Relaxed surfaces of Ba2TaTi3As4O2 (Pmmm)

Miller indices refer to the conventional cell with roughly a = 4.1 Å, b = 8.1 Å, c = 7.4 Å. A slab's termination, or an adsorbate's site, needn't be the most stable one. Unless it was free, the lattice is the bulk crystal's, which may come from another functional.

A (001) slab with As4TaTi3O2 beyond the crystal's formula (32 As, 14 Ba, 16 O, 8 Ta and 24 Ti atoms), relaxed in r2SCAN:
94
Lattice="8.1373 0 0 0 16.2414 0 0 0 30.6456" pbc="T T F"
Ba 6.103 0.29 8.374
Ba 6.103 7.831 8.374
Ba 6.103 12.181 8.588
As 4.126 9.995 9.827
As 8.08 9.995 9.827
As 4.126 14.368 9.827
As 8.08 14.368 9.827
As 4.092 2.032 9.945
As 8.114 2.032 9.945
As 4.092 6.088 9.945
As 8.114 6.088 9.945
Ti 2.034 10.151 11.541
O 2.034 12.181 11.49
O 6.103 12.181 11.513
Ti 2.034 14.211 11.541
Ti 2.034 2.057 11.638
Ti 2.034 6.064 11.638
Ti 0.019 12.181 11.556
Ti 4.049 12.181 11.556
Ta 0.001 0.016 11.72
Ta 4.068 0.016 11.72
Ti 0.002 4.06 11.65
O 2.034 4.06 11.737
Ti 4.067 4.06 11.65
Ta 0.001 8.105 11.72
Ta 4.068 8.105 11.72
Ti 6.103 10.147 11.697
Ti 6.103 14.215 11.697
Ti 6.103 2.07 11.761
Ti 6.103 6.05 11.761
O 2.034 0.004 11.878
O 6.103 4.06 11.85
O 2.034 8.116 11.878
O 6.103 0.017 12.039
O 6.103 8.104 12.039
As 0.036 10.216 13.396
As 4.033 10.216 13.396
As 0.036 14.146 13.396
As 4.033 14.146 13.396
As 0.035 2.05 13.487
As 4.034 2.05 13.487
As 0.035 6.071 13.487
As 4.034 6.071 13.487
Ba 6.103 0.005 15.296
Ba 2.034 4.06 15.324
Ba 6.103 4.06 15.335
Ba 2.034 8.126 15.34
Ba 6.103 8.116 15.296
Ba 2.034 12.181 15.3
Ba 6.103 12.181 15.311
Ba 2.034 16.236 15.34
As 4.103 10.171 17.148
As 8.102 10.171 17.148
As 4.103 14.191 17.148
As 8.102 14.191 17.148
As 4.105 2.095 17.238
As 8.101 2.095 17.238
As 4.105 6.025 17.238
As 8.101 6.025 17.238
O 2.034 8.137 18.595
O 2.034 16.225 18.595
O 6.103 8.125 18.756
O 2.034 12.181 18.786
O 6.103 16.237 18.756
Ti 2.034 2.026 18.938
Ti 2.034 6.094 18.938
Ta 4.07 8.136 18.915
Ta 8.136 8.136 18.915
Ti 2.034 10.191 18.874
O 6.103 12.181 18.899
Ti 2.034 14.171 18.874
Ta 4.07 16.226 18.915
Ta 8.136 16.226 18.915
Ti 6.103 10.177 18.997
Ti 4.07 12.181 18.985
Ti 8.136 12.181 18.985
Ti 6.103 14.185 18.997
Ti 6.103 2.03 19.094
O 2.034 4.06 19.121
Ti 4.088 4.06 19.079
O 6.103 4.06 19.144
Ti 8.118 4.06 19.079
Ti 6.103 6.091 19.094
As 0.023 10.152 20.69
As 4.046 10.152 20.69
As 0.023 14.21 20.69
As 4.046 14.21 20.69
As 0.057 1.874 20.808
As 4.012 1.874 20.808
As 0.057 6.247 20.808
As 4.012 6.247 20.808
Ba 2.034 4.06 22.047
Ba 2.034 8.41 22.261
Ba 2.034 15.952 22.261

A (001) slab with As8Ta2Ti6O4 beyond the crystal's formula (32 As, 12 Ba, 16 O, 8 Ta and 24 Ti atoms), relaxed in r2SCAN:
92
Lattice="8.1373 0 0 0 16.2414 0 0 0 30.6456" pbc="T T F"
Ba 6.103 0.189 8.348
Ba 6.103 11.97 8.485
As 4.087 1.97 9.888
As 8.119 1.97 9.888
As 4.092 6.188 9.903
As 8.113 6.188 9.903
As 4.089 10.071 9.928
As 8.117 10.071 9.928
As 4.153 14.264 9.868
As 8.052 14.264 9.868
Ti 4.07 4.096 11.468
Ti 8.135 4.096 11.468
Ti 2.034 2.063 11.591
O 2.034 4.063 11.589
Ti 2.034 6.068 11.555
Ti 6.103 6.076 11.604
Ti 2.034 10.175 11.626
Ti 2.034 14.198 11.575
Ta 0 0.003 11.702
Ta 4.069 0.003 11.702
Ti 6.103 2.076 11.708
O 6.103 4.068 11.67
Ta 0.002 8.1 11.708
Ta 4.066 8.1 11.708
Ti 6.103 10.158 11.737
Ti 0.015 12.147 11.667
Ti 4.054 12.147 11.667
O 2.034 12.189 11.66
O 6.103 12.17 11.729
Ti 6.103 14.184 11.74
O 2.034 -0.001 11.83
O 2.034 8.117 11.92
O 6.103 0.01 11.987
O 6.103 8.108 12.015
As 0.034 2.078 13.415
As 4.034 2.078 13.415
As 0.021 6.028 13.425
As 4.048 6.028 13.425
As 0.037 14.187 13.444
As 4.032 14.187 13.444
As 0.034 10.185 13.472
As 4.035 10.185 13.472
Ba 2.034 0 15.333
Ba 6.103 0.003 15.303
Ba 2.034 4.058 15.277
Ba 6.103 4.056 15.274
Ba 2.034 8.122 15.342
Ba 6.103 8.123 15.294
Ba 2.034 12.189 15.36
Ba 6.103 12.187 15.357
As 4.105 2.057 17.19
As 8.1 2.057 17.19
As 4.103 6.059 17.162
As 8.103 6.059 17.162
As 4.09 10.219 17.21
As 8.116 10.219 17.21
As 4.103 14.166 17.22
As 8.103 14.166 17.22
O 2.034 8.136 18.615
O 2.034 16.234 18.648
O 6.103 8.127 18.711
O 6.103 0.004 18.805
Ta 0 0 18.933
Ta 4.069 0 18.933
Ti 2.034 2.06 18.895
O 2.034 4.074 18.906
Ti 2.034 6.087 18.897
Ta 4.071 8.144 18.924
Ta 8.135 8.144 18.924
Ti 2.034 14.169 18.927
Ti 4.084 4.097 18.968
O 6.103 4.055 18.975
Ti 8.122 4.097 18.968
Ti 6.103 6.069 19.009
Ti 2.034 10.168 19.029
O 2.034 12.176 18.966
O 6.103 12.181 19.048
Ti 6.103 14.181 19.045
Ti 6.103 2.047 19.059
Ti 6.103 10.176 19.081
Ti 0.002 12.149 19.169
Ti 4.067 12.149 19.169
As 0.021 6.174 20.705
As 4.048 6.174 20.705
As 0.024 10.055 20.73
As 4.045 10.055 20.73
As 0.018 14.275 20.747
As 4.051 14.275 20.747
As 0.085 1.981 20.767
As 3.984 1.981 20.767
Ba 2.034 4.275 22.149
Ba 2.034 16.057 22.287

A (001) slab (32 As, 16 Ba, 16 O, 8 Ta and 24 Ti atoms, net moment 0.8 μB), relaxed in r2SCAN:
96
Lattice="8.1373 0 0 4.0686 16.2414 0 0 0 30.6456" pbc="T T F"
Ba 2.034 8.121 8.42
Ba 6.103 3.716 8.486
Ba 6.103 8.121 8.454
Ba 6.103 12.519 8.482
As 4.069 5.992 9.743
As 8.136 5.992 9.743
As 4.069 10.248 9.746
As 8.137 10.248 9.746
As 4.059 1.868 9.955
As 8.147 1.868 9.955
As 4.059 14.368 9.953
As 8.147 14.368 9.953
O 2.034 8.119 11.191
O 6.103 8.119 11.241
Ta 4.068 8.119 11.536
Ta 8.138 8.119 11.536
Ti 4.051 4.022 11.635
O 6.103 4.049 11.579
Ti 8.155 4.022 11.635
Ti 2.034 6.059 11.567
Ti 6.103 6.064 11.6
Ti 6.103 10.174 11.602
Ti 10.172 10.179 11.569
Ti 4.051 12.217 11.632
O 6.103 12.189 11.578
Ti 8.155 12.217 11.632
Ti 2.034 2.025 11.665
Ti 6.103 2.014 11.727
O 2.034 4.049 11.66
O 10.172 12.189 11.66
Ti 6.103 14.224 11.725
Ti 10.172 14.212 11.663
Ta 4.069 16.238 11.807
Ta 8.137 16.238 11.807
O 2.034 0.01 12.129
O 10.172 16.227 12.13
As 4.063 6.174 13.343
As 8.142 6.174 13.343
As 4.063 10.064 13.343
As 8.143 10.064 13.343
As 4.065 2.132 13.498
As 8.141 2.132 13.498
As 4.065 14.104 13.498
As 8.141 14.104 13.498
Ba 2.034 0.005 15.323
Ba 2.034 4.124 15.323
Ba 6.103 4.126 15.323
Ba 2.034 8.119 15.323
Ba 6.103 8.119 15.323
Ba 6.103 12.111 15.323
Ba 10.172 12.112 15.323
Ba 10.172 16.231 15.323
As 4.065 2.132 17.147
As 8.141 2.132 17.147
As 4.065 14.104 17.147
As 8.141 14.104 17.147
As 4.063 6.174 17.303
As 8.142 6.174 17.303
As 4.063 10.064 17.302
As 8.143 10.064 17.302
O 2.034 0.01 18.516
O 10.172 16.227 18.516
Ta 4.069 16.238 18.839
Ta 8.137 16.238 18.839
Ti 6.103 2.014 18.918
Ti 6.103 14.224 18.92
Ti 2.034 2.025 18.981
O 2.034 4.049 18.986
Ti 4.051 4.022 19.01
Ti 8.155 4.022 19.01
Ti 6.103 6.064 19.046
Ti 6.103 10.174 19.044
Ti 4.051 12.217 19.013
Ti 8.155 12.217 19.013
O 10.172 12.189 18.986
Ti 10.172 14.212 18.982
O 6.103 4.049 19.066
Ti 2.034 6.059 19.078
Ta 4.068 8.119 19.109
Ta 8.138 8.119 19.109
Ti 10.172 10.179 19.076
O 6.103 12.189 19.068
O 6.103 8.119 19.405
O 2.034 8.119 19.455
As 4.059 1.868 20.691
As 8.147 1.868 20.691
As 4.059 14.368 20.693
As 8.147 14.368 20.693
As 4.069 5.992 20.902
As 8.136 5.992 20.902
As 4.069 10.248 20.9
As 8.137 10.248 20.9
Ba 6.103 3.716 22.159
Ba 2.034 8.121 22.226
Ba 6.103 8.121 22.192
Ba 6.103 12.519 22.164

A (001) slab with As12Ta3Ti9O6 beyond the crystal's formula (32 As, 10 Ba, 16 O, 8 Ta and 24 Ti atoms), relaxed in r2SCAN:
90
Lattice="8.1373 0 0 0 16.2414 0 0 0 30.6456" pbc="T T F"
Ba 6.103 0.002 8.322
As 4.105 1.907 9.92
As 8.101 1.907 9.92
As 4.105 14.337 9.92
As 8.101 14.337 9.92
As 4.093 6.206 9.959
As 8.113 6.206 9.959
As 4.093 10.039 9.959
As 8.113 10.039 9.959
Ti 4.073 4.068 11.437
Ti 8.133 4.068 11.437
Ti 4.073 12.176 11.436
Ti 8.133 12.176 11.436
Ti 2.034 6.06 11.548
Ti 2.034 10.185 11.548
Ti 2.034 2.046 11.618
O 2.034 4.045 11.558
O 6.103 4.053 11.647
Ti 6.103 6.065 11.624
Ti 6.103 10.181 11.624
O 2.034 12.2 11.557
O 6.103 12.192 11.646
Ti 2.034 14.199 11.618
Ti 6.103 2.057 11.737
Ti 6.103 14.188 11.736
Ta 0 0.002 11.799
Ta 4.069 0.002 11.799
Ta 0.001 8.123 11.792
Ta 4.068 8.123 11.792
O 2.034 0.002 11.975
O 2.034 8.123 12.012
O 6.103 0.001 12.109
O 6.103 8.123 12.09
As 0.029 2.112 13.448
As 4.039 2.112 13.448
As 0.021 6.008 13.441
As 4.047 6.008 13.441
As 0.021 10.237 13.44
As 4.047 10.237 13.44
As 0.029 14.132 13.448
As 4.039 14.132 13.448
Ba 2.034 0.001 15.337
Ba 6.103 0.001 15.308
Ba 2.034 4.071 15.328
Ba 6.103 4.071 15.318
Ba 2.034 8.123 15.342
Ba 6.103 8.123 15.304
Ba 2.034 12.174 15.328
Ba 6.103 12.174 15.318
As 4.098 2.112 17.197
As 8.108 2.112 17.197
As 4.09 6.008 17.205
As 8.116 6.008 17.205
As 4.09 10.237 17.205
As 8.116 10.237 17.205
As 4.098 14.132 17.197
As 8.108 14.132 17.197
O 2.034 0.001 18.537
O 2.034 8.123 18.555
O 6.103 8.123 18.634
O 6.103 0.002 18.67
Ta 0 0.002 18.846
Ta 4.068 0.002 18.846
Ti 2.034 2.057 18.909
Ta -0.001 8.123 18.854
Ta 4.069 8.123 18.854
Ti 2.034 14.188 18.909
Ti 6.103 2.046 19.028
O 2.034 4.053 18.998
Ti 2.034 6.065 19.021
Ti 2.034 10.181 19.021
O 2.034 12.192 18.999
Ti 6.103 14.199 19.028
O 6.103 4.045 19.088
Ti 6.103 6.06 19.098
Ti 6.103 10.185 19.098
O 6.103 12.2 19.089
Ti 0.005 4.068 19.209
Ti 4.064 4.068 19.209
Ti 0.004 12.176 19.21
Ti 4.064 12.176 19.21
As 0.036 1.907 20.726
As 4.032 1.907 20.726
As 0.024 6.206 20.686
As 4.044 6.206 20.686
As 0.024 10.039 20.687
As 4.044 10.039 20.687
As 0.036 14.337 20.726
As 4.033 14.337 20.726
Ba 2.034 0.002 22.323

A (001) slab with As2 beyond the crystal's formula (34 As, 16 Ba, 16 O, 8 Ta and 24 Ti atoms), relaxed in r2SCAN:
98
Lattice="8.1373 0 0 0 16.2414 0 0 0 34.4857" pbc="T T F"
As 0 6.039 9.142
Ba 2.023 8.337 10.278
Ba 6.114 8.337 10.278
Ba 2.025 3.8 10.378
Ba 6.112 3.8 10.378
As 4.069 6.089 11.606
As 0 6.082 11.685
As 0 10.311 11.726
As 4.069 10.315 11.728
As 0 1.829 11.845
As 4.069 1.815 11.847
As 0 14.329 11.896
As 4.069 14.328 11.892
O 2.037 8.149 13.179
O 6.1 8.149 13.179
O 2.04 4.066 13.372
O 6.098 4.066 13.372
Ti 0 4.046 13.519
Ti 4.069 4.033 13.527
Ti 2.056 6.099 13.483
Ti 6.081 6.099 13.483
Ta 0 8.159 13.456
Ta 4.069 8.162 13.472
Ti 2.035 10.223 13.512
Ti 6.102 10.223 13.512
Ti 0 12.25 13.507
Ti 4.069 12.25 13.5
Ti 2.035 2.023 13.611
Ti 6.102 2.023 13.611
Ti 2.033 14.215 13.559
Ti 6.104 14.215 13.559
O 2.034 12.208 13.654
O 6.104 12.208 13.654
Ta 0 16.227 13.735
Ta 4.069 16.223 13.736
O 2.033 16.232 14.038
O 6.104 16.232 14.038
As 0 6.148 15.232
As 4.069 6.154 15.247
As 0 10.058 15.286
As 4.069 10.063 15.289
As 0 2.167 15.383
As 4.069 2.159 15.385
As 0 14.132 15.43
As 4.069 14.129 15.43
Ba 2.034 0.002 17.243
Ba 6.103 0.002 17.243
Ba 2.032 8.122 17.238
Ba 6.105 8.122 17.238
Ba 2.034 12.124 17.2
Ba 6.104 12.124 17.2
Ba 2.034 4.121 17.273
Ba 6.104 4.121 17.273
As 0 2.116 19.045
As 4.069 2.119 19.045
As 0 14.077 19.091
As 4.069 14.084 19.089
As 0 6.185 19.191
As 4.069 6.18 19.188
As 0 10.096 19.244
As 4.069 10.091 19.229
O 2.033 0.012 20.431
O 6.104 0.012 20.431
Ta 0 0.017 20.737
Ta 4.069 0.021 20.736
O 2.034 4.036 20.825
O 6.104 4.036 20.825
Ti 2.034 2.03 20.916
Ti 6.104 2.03 20.916
Ti 4.069 12.212 20.948
Ti 2.035 14.222 20.863
Ti 6.102 14.222 20.863
Ti 0 3.994 20.971
Ti 4.069 3.994 20.979
Ti 2.035 6.021 20.965
Ti 6.103 6.021 20.965
Ta 0 8.085 21.019
Ta 4.069 8.082 21.004
Ti 2.056 10.145 20.992
Ti 6.081 10.145 20.992
Ti 0 12.198 20.957
O 2.04 12.179 21.103
O 6.098 12.179 21.103
O 2.037 8.095 21.296
O 6.1 8.095 21.296
As 0 1.912 22.579
As 4.069 1.914 22.582
As 0 14.416 22.628
As 4.069 14.43 22.627
As 4.069 5.93 22.748
As 0 5.935 22.75
As 0 10.163 22.79
As 4.069 10.156 22.87
Ba 2.025 12.445 24.096
Ba 6.112 12.445 24.096
Ba 2.023 7.908 24.198
Ba 6.114 7.908 24.198
As 0 10.207 25.333

A (001) slab (16 As, 8 Ba, 8 O, 4 Ta and 12 Ti atoms), relaxed in r2SCAN:
48
Lattice="4.0686 0 0 0 16.2414 0 0 0 30.6456" pbc="T T F"
Ba 2.034 7.918 8.422
Ba 2.034 12.427 8.529
As 0 10.161 9.702
As 0 5.958 9.796
As 0 1.936 9.944
As 0 14.41 9.892
O 2.034 8.114 11.234
O 2.034 12.179 11.421
Ti 2.034 2.037 11.6
Ti 0 4.012 11.571
Ti 2.034 6.038 11.595
Ta 0 8.106 11.552
Ti 2.034 10.151 11.587
Ti 0 12.202 11.617
O 2.034 4.048 11.709
Ti 2.034 14.227 11.665
Ta 0 0.02 11.764
O 2.034 0.02 12.074
As 0 10.108 13.335
As 0 6.192 13.362
As 0 2.112 13.478
As 0 14.1 13.45
Ba 2.034 0.02 15.25
Ba 2.034 4.076 15.257
Ba 2.034 8.141 15.381
Ba 2.034 12.198 15.373
As 0 5.98 17.18
As 0 10.235 17.153
As 0 1.987 17.295
As 0 14.313 17.271
O 2.034 8.142 18.554
Ta 0 8.142 18.865
O 2.034 12.17 18.926
Ti 2.034 2.031 19.044
Ti 0 4.082 19.013
Ti 2.034 6.108 18.964
Ti 2.034 10.159 19.03
Ti 2.034 14.16 19.038
Ti 0 12.134 19.063
Ta 0 16.229 19.079
O 2.034 4.06 19.209
O 2.034 16.236 19.398
As 0 6.29 20.737
As 0 10.056 20.687
As 0 14.081 20.837
As 0 2.042 20.929
Ba 2.034 4.309 22.101
Ba 2.034 16.042 22.21

A (001) slab with Ba2 beyond the crystal's formula (32 As, 18 Ba, 16 O, 8 Ta and 24 Ti atoms), relaxed in r2SCAN:
98
Lattice="8.1373 0 0 0 16.2414 0 0 0 30.6456" pbc="T T F"
Ba 6.103 8.134 8.39
Ba 2.034 8.252 8.37
Ba 2.034 3.789 8.524
Ba 6.103 3.79 8.534
Ba 6.103 12.549 8.473
As 0.01 6.035 9.706
As 4.058 6.035 9.706
As 4.084 10.276 9.725
As 8.122 10.276 9.725
As 4.071 1.837 9.918
As 8.135 1.837 9.918
As 0.009 14.369 9.948
As 4.06 14.369 9.948
O 2.034 8.135 11.148
O 6.103 8.118 11.177
O 6.103 4.065 11.448
O 2.034 4.065 11.451
Ta 0.001 8.138 11.502
Ta 4.068 8.138 11.502
Ti 2.034 10.19 11.547
Ti 0.002 4.05 11.635
Ti 4.067 4.05 11.635
Ti 2.034 6.097 11.574
Ti 6.103 6.089 11.587
Ti 6.103 10.176 11.579
Ti 0.012 12.212 11.627
Ti 4.057 12.212 11.627
O 6.103 12.194 11.602
Ti 2.034 2.025 11.695
Ti 6.103 2.023 11.704
O 2.034 12.194 11.663
Ti 2.034 14.212 11.663
Ti 6.103 14.226 11.73
Ta 0.001 16.235 11.8
Ta 4.068 16.235 11.8
O 6.103 0.004 12.119
O 2.034 16.235 12.089
As 0.004 6.172 13.323
As 4.065 6.172 13.323
As 0.005 10.047 13.328
As 4.064 10.047 13.328
As 0.003 2.165 13.474
As 4.066 2.165 13.474
As 0.009 14.126 13.5
As 4.06 14.126 13.5
Ba 2.034 -0.001 15.323
Ba 6.103 0.003 15.314
Ba 2.034 4.127 15.34
Ba 2.034 8.124 15.317
Ba 6.103 8.12 15.323
Ba 2.034 12.118 15.273
Ba 6.103 12.117 15.299
Ba 6.103 4.126 15.366
As 4.078 2.117 17.138
As 8.128 2.117 17.138
As 4.071 14.079 17.164
As 8.135 14.079 17.164
As 4.073 6.196 17.311
As 8.132 6.196 17.311
As 4.073 10.072 17.316
As 8.133 10.072 17.316
O 6.103 0.008 18.549
O 2.034 16.239 18.519
Ta -0.001 0.008 18.838
Ta 4.069 0.008 18.838
Ti 2.034 2.017 18.908
Ti 2.034 14.22 18.935
Ti 6.103 14.218 18.944
Ti 6.103 2.031 18.976
O 2.034 4.049 19.036
Ti 4.08 4.031 19.011
O 6.103 4.049 18.975
Ti 8.125 4.031 19.011
Ti 4.071 12.193 19.004
Ti 8.135 12.193 19.004
Ti 2.034 6.067 19.059
Ti 6.103 6.053 19.091
Ta 4.069 8.106 19.138
Ta 8.136 8.106 19.138
Ti 6.103 10.147 19.066
Ti 2.034 10.155 19.052
O 2.034 12.179 19.19
O 6.103 12.178 19.188
O 2.034 8.125 19.461
O 6.103 8.108 19.491
As 4.077 1.874 20.69
As 8.129 1.874 20.69
As 0.002 14.407 20.72
As 4.066 14.407 20.72
As 0.015 5.967 20.914
As 4.054 5.967 20.914
As 4.079 10.208 20.934
As 8.127 10.208 20.934
Ba 2.034 12.454 22.105
Ba 6.103 12.455 22.116
Ba 2.034 3.693 22.167
Ba 2.034 8.109 22.247
Ba 6.103 7.99 22.269

A (001) slab with As2Ba2 beyond the crystal's formula (34 As, 18 Ba, 16 O, 8 Ta and 24 Ti atoms), relaxed in r2SCAN:
100
Lattice="8.1373 0 0 0 16.2414 0 0 0 34.4857" pbc="T T F"
As 8.119 5.97 9.104
Ba 2.036 8.161 10.288
Ba 6.119 8.264 10.262
Ba 2.023 3.768 10.404
Ba 6.105 3.761 10.396
Ba 2.035 12.569 10.405
As 4.079 6.047 11.613
As 8.13 6.039 11.675
As 0.016 10.312 11.669
As 4.058 10.313 11.668
As 0.002 1.809 11.855
As 4.062 1.801 11.864
As 4.079 14.364 11.89
As 8.128 14.363 11.897
O 2.04 8.137 13.11
O 6.103 8.152 13.082
O 2.035 4.055 13.377
O 6.102 4.055 13.377
Ta 0.003 8.151 13.403
Ta 4.073 8.166 13.427
Ti 4.07 4.036 13.527
Ti 8.135 4.027 13.529
Ti 2.058 6.093 13.478
Ti 6.086 6.101 13.468
Ti 2.04 10.189 13.512
Ti 6.105 10.203 13.478
Ti 2.035 2.011 13.634
Ti 6.099 2.012 13.625
O 2.035 12.198 13.57
Ti 4.08 12.215 13.571
O 6.104 12.196 13.624
Ti 8.127 12.226 13.583
Ti 6.097 14.206 13.612
Ti 2.036 14.221 13.676
Ta 4.069 16.211 13.75
Ta 8.136 16.229 13.745
O 6.103 16.227 14.045
O 2.033 16.238 14.074
As 4.073 6.179 15.222
As 8.136 6.163 15.209
As 8.134 10.039 15.261
As 4.075 10.051 15.269
As 4.071 2.158 15.395
As 8.133 2.168 15.4
As 4.077 14.114 15.451
As 8.128 14.118 15.45
Ba 2.038 0.003 17.24
Ba 6.1 -0.001 17.24
Ba 6.102 4.135 17.234
Ba 2.036 8.12 17.244
Ba 6.102 8.123 17.238
Ba 2.037 12.109 17.247
Ba 6.103 12.11 17.227
Ba 2.037 4.134 17.256
As 0.011 2.125 19.031
As 4.062 2.129 19.03
As 0.005 14.077 19.081
As 4.067 14.086 19.087
As 0.004 6.204 19.221
As 4.063 6.193 19.213
As 0.003 10.08 19.273
As 4.065 10.064 19.259
O 2.036 0.017 20.438
O 6.106 0.006 20.408
Ta 0.003 0.015 20.737
Ta 4.07 0.033 20.732
Ti 6.104 2.022 20.806
Ti 6.103 14.232 20.847
Ti 2.043 2.038 20.87
Ti 0.011 4.018 20.898
O 2.035 4.048 20.858
Ti 4.058 4.028 20.911
O 6.104 4.046 20.912
Ti 2.039 14.232 20.857
Ti 2.032 6.041 21.004
Ti 6.098 6.055 20.971
Ti 2.052 10.143 21.014
Ti 6.08 10.15 21.004
Ti 0.003 12.216 20.952
Ti 4.068 12.207 20.954
Ta 4.066 8.078 21.055
Ta 8.136 8.092 21.079
O 2.036 12.188 21.104
O 6.104 12.188 21.103
O 2.036 8.092 21.4
O 6.098 8.107 21.372
As 0.012 1.881 22.585
As 4.06 1.88 22.592
As 4.076 14.442 22.617
As 8.136 14.434 22.627
As 4.08 5.931 22.814
As 8.122 5.932 22.813
As 0.008 10.205 22.806
As 4.059 10.197 22.868
Ba 6.104 3.675 24.076
Ba 2.034 12.483 24.086
Ba 6.115 12.476 24.078
Ba 2.02 7.98 24.219
Ba 6.102 8.082 24.194
As 0.02 10.273 25.378

A (001) slab with As6TaTi3O2 beyond the crystal's formula (34 As, 14 Ba, 16 O, 8 Ta and 24 Ti atoms), relaxed in r2SCAN:
96
Lattice="8.1373 0 0 0 16.2414 0 0 0 34.4857" pbc="T T F"
As 8.083 14.15 9.261
Ba 6.105 11.83 10.192
Ba 2.062 0.02 10.271
Ba 6.095 0.166 10.262
As 0.014 2.091 11.724
As 4.06 2.12 11.744
As 4.112 14.173 11.703
As 8.124 14.154 11.737
As 4.077 6.23 11.869
As 8.129 6.229 11.87
As 4.065 10.002 11.878
As 8.12 10.01 11.874
O 2.043 0.008 13.317
O 6.104 0.024 13.384
Ti 0.002 4.134 13.428
Ti 4.068 4.143 13.421
Ta 0.004 0.017 13.514
Ta 4.074 0.021 13.541
Ti 2.037 2.096 13.513
Ti 6.104 2.104 13.519
Ti 2.03 6.093 13.527
Ti 6.11 6.098 13.544
Ti 0.008 12.119 13.545
Ti 4.056 12.112 13.536
Ti 2.064 14.179 13.497
Ti 6.084 14.187 13.53
O 2.034 4.085 13.572
O 6.105 4.086 13.583
Ti 6.094 10.15 13.643
Ti 2.028 10.159 13.557
O 2.037 12.174 13.577
O 6.097 12.173 13.577
Ta 0 8.116 13.712
Ta 4.063 8.103 13.715
O 2.031 8.122 13.995
O 6.1 8.114 14.037
As 0.008 1.983 15.289
As 4.063 1.999 15.296
As 0.013 14.26 15.273
As 4.065 14.267 15.301
As 0.005 5.99 15.389
As 4.061 5.992 15.394
As 0.014 10.235 15.417
As 4.046 10.237 15.414
Ba 2.033 0 17.24
Ba 6.104 0.003 17.239
Ba 2.035 4.011 17.217
Ba 6.106 4.009 17.222
Ba 2.033 8.122 17.249
Ba 6.104 8.121 17.229
Ba 2.032 12.235 17.256
Ba 6.103 12.233 17.261
As 4.091 6.007 19.065
As 8.123 6.009 19.062
As 4.076 10.251 19.085
As 8.132 10.254 19.09
As 4.072 1.977 19.178
As 8.124 1.985 19.206
As 4.074 14.245 19.183
As 8.129 14.261 19.19
O 2.037 8.13 20.441
O 6.107 8.122 20.484
Ti 2.043 6.094 20.835
Ta 0 8.128 20.766
Ta 4.074 8.14 20.763
Ti 2.053 2.057 20.949
O 2.041 4.071 20.902
Ti 4.081 4.131 20.943
O 6.1 4.07 20.903
Ti 8.129 4.125 20.934
Ti 6.11 6.085 20.922
Ti 2.028 10.146 20.933
O 2.032 12.158 20.894
O 6.104 12.159 20.907
Ta 4.063 16.223 20.938
Ti 6.073 2.065 20.982
Ti 6.107 10.151 20.952
Ti 8.136 12.11 21.05
Ti 2.033 14.14 20.959
Ti 6.101 14.148 20.965
Ta 8.133 16.227 20.965
Ti 4.069 12.101 21.057
O 2.033 16.22 21.091
O 6.094 16.236 21.16
As 0.017 6.234 22.605
As 4.072 6.242 22.6
As 0.008 10.015 22.608
As 4.06 10.014 22.609
As 0.013 2.089 22.742
As 4.077 14.124 22.734
As 4.026 2.069 22.775
As 8.124 14.153 22.754
Ba 2.042 16.077 24.219
Ba 6.075 16.223 24.209
Ba 2.032 4.414 24.286
As 0.054 2.093 25.218

A (001) slab with As10Ta3Ti9O6 beyond the crystal's formula (30 As, 10 Ba, 16 O, 8 Ta and 24 Ti atoms), relaxed in r2SCAN:
88
Lattice="8.1373 0 0 0 16.2414 0 0 0 30.6456" pbc="T T F"
Ba 6.123 0.016 8.334
As 4.082 10.163 9.831
As 4.1 1.884 9.927
As 4.08 6.075 9.929
As 8.122 10.16 9.897
As 8.108 14.337 9.937
As 4.109 14.361 9.931
As 8.094 1.939 9.964
Ti 4.067 3.965 11.537
O 1.991 8.115 11.539
Ti 2.133 10.231 11.529
Ti 8.136 12.214 11.466
Ti 4.074 12.255 11.488
Ti 2.054 2.022 11.608
O 2.007 4.066 11.577
O 6.122 4.077 11.646
O 6.139 8.115 11.583
Ta 4.064 8.168 11.556
Ti 6.005 10.229 11.559
Ti 2.027 14.223 11.606
Ti 6.082 2.038 11.732
Ti 0 3.899 11.733
Ti 2.175 6.067 11.657
Ti 5.949 6.067 11.68
Ta 8.136 8.386 11.737
O 2.036 12.212 11.656
O 6.106 12.199 11.73
Ti 6.115 14.211 11.727
Ta 4.074 0.005 11.823
Ta 8.134 16.233 11.812
O 2.034 0.004 12.058
O 6.104 0.005 12.198
As 0.008 6.126 13.272
As 4.051 6.108 13.407
As 4.053 10.098 13.391
As 0.025 2.126 13.52
As 4.034 2.142 13.481
As 0.011 10.154 13.484
As 0.032 14.115 13.461
As 4.043 14.114 13.464
Ba 2.043 0.001 15.335
Ba 6.094 0.004 15.297
Ba 2.044 8.12 15.322
Ba 6.092 8.123 15.307
Ba 2.049 12.161 15.275
Ba 6.091 12.162 15.256
Ba 2.045 4.084 15.372
Ba 6.087 4.085 15.353
As 8.125 6.089 17.148
As 4.102 14.105 17.15
As 8.111 14.122 17.109
As 4.093 2.132 17.168
As 8.104 2.132 17.171
As 4.083 6.144 17.24
As 4.084 10.138 17.22
As 8.128 10.119 17.365
O 2.033 0 18.435
O 6.102 0 18.574
Ta 0.003 0.012 18.82
Ta 4.063 0.001 18.81
Ti 2.021 2.035 18.905
O 2.03 4.046 18.904
Ta 0.001 7.855 18.893
Ti 2.191 10.179 18.948
Ti -0.001 12.348 18.895
Ti 2.054 14.209 18.899
Ti 6.11 2.023 19.026
O 6.1 4.034 18.977
O 1.998 8.131 19.044
Ti 5.954 10.18 18.97
O 2.015 12.17 18.983
Ti 6.082 14.224 19.023
Ti 4.062 3.989 19.145
Ti 2.134 6.016 19.073
Ti 6.001 6.014 19.102
Ta 4.073 8.077 19.071
O 6.147 8.131 19.088
O 6.129 12.18 19.052
Ti 4.069 12.286 19.093
Ti 0.001 4.032 19.167
As 0.028 1.909 20.696
As 4.028 1.884 20.703
As 0.014 6.086 20.736
As 4.056 10.17 20.7
As 0.042 14.306 20.668
As 4.036 14.362 20.704
As 4.054 6.086 20.801
Ba 2.013 16.229 22.299
